Relaxed structures: I4/mmm La2BiO2(103) on Fddd TiSi2(001)

3 cells of La2BiO2(103) on 6 of TiSi2(001), with [31-1] along [100]; the film is strained by +3.9% and −0.1% in the plane and −2.2% along its normal. The learned potential PET-MAD placed the film on the substrate, for up to three pairs of terminations. DFT then relaxed up to 6 Å on each side of the interface, with the rest of the substrate held and the rest of the film rigid, and the same atoms of each slab alone.

The interface (12 Bi, 24 La, 24 O, 72 Si and 36 Ti atoms), relaxed in r2SCAN+rVV10:
168
Lattice="-4.7981 8.2623 0 -9.4713 -8.2623 0 0 0 38.4" pbc="T T F"
Si -9.495 -5.621 7.616
Ti -7.118 -4.132 7.592
Si -9.489 -2.644 7.614
Si -4.732 -2.644 7.614
Si -11.894 -1.49 7.616
Si -7.138 -1.49 7.616
Si -2.381 -1.49 7.616
Ti -9.517 -0.001 7.592
Ti -4.761 -0.001 7.592
Ti -0.004 -0.001 7.592
Si -11.888 1.488 7.614
Si -7.132 1.488 7.614
Si -2.375 1.488 7.614
Si -9.537 2.642 7.616
Si -4.78 2.642 7.616
Ti -7.16 4.13 7.592
Ti -2.403 4.13 7.592
Si -4.774 5.619 7.614
Si -9.451 -6.886 9.723
Si -7.137 -5.511 9.722
Ti -9.493 -4.132 9.695
Ti -4.737 -4.132 9.695
Si -11.85 -2.755 9.723
Si -7.093 -2.755 9.723
Si -9.536 -1.38 9.722
Si -4.78 -1.379 9.722
Ti -11.892 -0.001 9.695
Ti -7.136 -0.001 9.695
Ti -2.379 0 9.695
Si -9.492 1.376 9.723
Si -4.736 1.376 9.723
Si -7.179 2.752 9.722
Si -2.422 2.752 9.722
Ti -4.778 4.131 9.695
Si -7.135 5.507 9.723
Si -4.821 6.883 9.722
Si -8.277 -4.793 11.828
Si -10.712 -3.47 11.828
Si -5.956 -3.47 11.828
Ti -8.314 -2.066 11.83
Ti -3.558 -2.066 11.83
Si -10.676 -0.661 11.828
Si -5.919 -0.661 11.828
Si -1.163 -0.661 11.828
Si -13.111 0.661 11.828
Si -8.355 0.661 11.828
Si -3.598 0.661 11.828
Ti -10.713 2.065 11.83
Ti -5.957 2.065 11.83
Ti -1.2 2.065 11.83
Si -8.318 3.47 11.828
Si -3.562 3.47 11.828
Si -5.997 4.792 11.828
Ti -3.599 6.197 11.83
Si -10.662 -4.786 13.944
Si -5.878 -4.797 13.942
Si -8.33 -3.461 13.939
Si -13.049 -0.67 13.925
Si -8.263 -0.679 13.905
Si -10.754 0.676 13.91
Si -1.242 0.688 13.927
Ti -8.329 2.055 13.943
Si -5.926 3.46 13.949
Si -8.386 4.805 13.95
Ti -5.976 6.197 13.942
Ti -8.297 -6.193 13.953
Ti -10.689 -2.063 13.95
Ti -5.925 -2.076 13.958
Si -3.551 -0.663 13.955
Si -5.936 0.656 13.962
Ti -3.584 2.083 13.961
Si -3.64 4.804 13.961
Si -2.396 -1.388 16.05
Ti -9.528 -0.03 15.951
Ti -0.012 0.004 15.997
Ti -7.165 4.117 16.036
Si -9.489 -5.469 16.086
Ti -11.866 -4.102 16.094
Ti -7.097 -4.148 16.065
Si -9.451 -2.707 16.09
Si -11.948 -1.398 16.09
Si -7.151 -1.397 16.078
Si -7.11 1.337 16.052
Si -11.856 1.38 16.103
Si -2.368 1.44 16.08
Si -9.57 2.691 16.087
Si -4.776 5.551 16.148
Si -4.739 -2.767 16.186
Ti -4.735 -0.001 16.151
Si -4.786 2.812 16.161
Si -9.471 -6.888 18.085
Si -7.019 -2.679 18.149
Ti -2.442 0.065 18.142
Si -9.516 1.172 18.091
Si -7.115 2.623 18.094
Si -7.288 5.589 18.102
Si -7.164 -5.532 18.246
Si -11.856 -2.691 18.21
Si -9.515 -1.341 18.163
Si -4.932 1.461 18.212
Si -2.074 2.776 18.217
Si -4.964 7.003 18.183
Ti -9.369 -4.028 18.341
Ti -7.172 -0.016 18.302
Si -4.73 -1.47 18.413
Ti -11.969 -0.024 18.394
Ti -9.364 3.892 18.411
Ti -4.946 4.281 18.487
O -9.31 3.226 20.246
O -12.043 -0.029 20.319
O -5.335 4.798 20.34
Bi -3.404 1.955 20.404
La -8.909 -6.628 21.099
La -6.106 -3.57 21.135
Bi -9.695 -3.238 21.091
La -2.472 -1.34 21.062
Bi -6.576 -0.077 21.109
La -10.045 0.934 21.146
La -7.064 3.389 21.165
La -3.577 6.16 21.171
O -5.19 7.788 21.83
O -6.825 -5.794 21.882
O -3.673 -3.107 21.907
O -3.005 -0.694 23.293
O -9.361 -6.264 23.387
O -6.228 -3.404 23.445
La -10.861 -4.525 24.021
La -7.782 -1.714 24.01
La -4.568 0.984 23.982
La -0.849 -0.034 24.138
Bi -5.152 4.663 24.102
La -7.188 -5.479 24.183
La -4.027 -2.731 24.159
Bi -11.477 -0.732 24.187
Bi -8.385 1.986 24.201
O -2.41 1.696 24.75
O -8.738 -3.795 24.8
O -5.558 -1.002 24.773
O -11.213 -4.16 26.324
O -8.056 -1.406 26.324
O -4.899 1.348 26.324
La -12.698 -2.505 26.984
La -9.541 0.249 26.984
La -6.384 3.003 26.984
La -9.026 -3.47 27.071
La -5.869 -0.716 27.071
La -2.712 2.038 27.071
Bi -8.591 -7.022 27.358
Bi -5.434 -4.268 27.358
Bi -2.276 -1.513 27.358
O -10.559 -1.772 27.795
O -7.402 0.983 27.795
O -4.245 3.737 27.795
O -12.861 -2.354 29.419
O -9.704 0.4 29.419
O -6.547 3.154 29.419
Bi -10.006 -5.438 29.837
Bi -6.849 -2.684 29.837
Bi -3.692 0.07 29.837
La -10.723 -1.618 30.047
La -7.566 1.136 30.047
La -4.409 3.891 30.047
La -11.173 2.06 30.246
La -8.016 4.814 30.246
La -4.859 7.568 30.246
O -12.153 -0.004 30.859
O -8.996 2.75 30.859
O -5.839 5.505 30.859

The strained slab of I4/mmm La2BiO2(103) alone (12 Bi, 24 La and 24 O atoms), relaxed in r2SCAN+rVV10:
60
Lattice="-4.7981 8.2623 0 -9.4713 -8.2623 0 0 0 24" pbc="T T F"
O -12.366 0.068 6.787
O -9.222 2.795 6.785
O -5.986 5.541 6.8
Bi -5.975 0.204 7.253
Bi -3.58 2.362 7.261
La -5.872 -3.779 7.449
La -10.239 0.763 7.443
La -7.046 3.517 7.43
La -9.046 -6.517 7.455
Bi -9.589 -2.809 7.484
La -2.672 -1.056 7.49
La -3.869 6.277 7.458
O -6.906 -5.79 8.158
O -3.732 -3.064 8.18
O -0.534 -0.29 8.19
O -9.353 -6.179 9.722
O -6.185 -3.425 9.716
O -2.985 -0.721 9.779
La -10.873 -4.448 10.358
La -7.719 -1.702 10.354
La -4.526 1.018 10.375
La -7.216 -5.436 10.502
La -4.037 -2.717 10.523
La -0.864 0.057 10.535
Bi -8.39 1.974 10.53
Bi -5.167 4.78 10.55
Bi -11.51 -0.701 10.576
O -8.705 -3.75 11.172
O -5.542 -1.025 11.17
O -2.369 1.749 11.17
O -11.189 -4.128 12.712
O -8.032 -1.374 12.712
O -4.874 1.38 12.712
La -12.673 -2.473 13.372
La -9.516 0.281 13.372
La -6.359 3.035 13.372
La -9.002 -3.438 13.459
La -5.844 -0.684 13.459
La -2.687 2.07 13.459
Bi -8.566 -6.99 13.746
Bi -5.409 -4.236 13.746
Bi -2.252 -1.482 13.746
O -10.534 -1.74 14.183
O -7.377 1.014 14.183
O -4.22 3.768 14.183
O -12.837 -2.322 15.807
O -9.68 0.432 15.807
O -6.523 3.186 15.807
Bi -9.981 -5.406 16.225
Bi -6.824 -2.652 16.225
Bi -3.667 0.102 16.225
La -10.698 -1.586 16.435
La -7.541 1.168 16.435
La -4.384 3.922 16.435
La -11.148 2.092 16.634
La -7.991 4.846 16.634
La -4.834 7.6 16.634
O -12.128 0.028 17.247
O -8.971 2.782 17.247
O -5.814 5.536 17.247
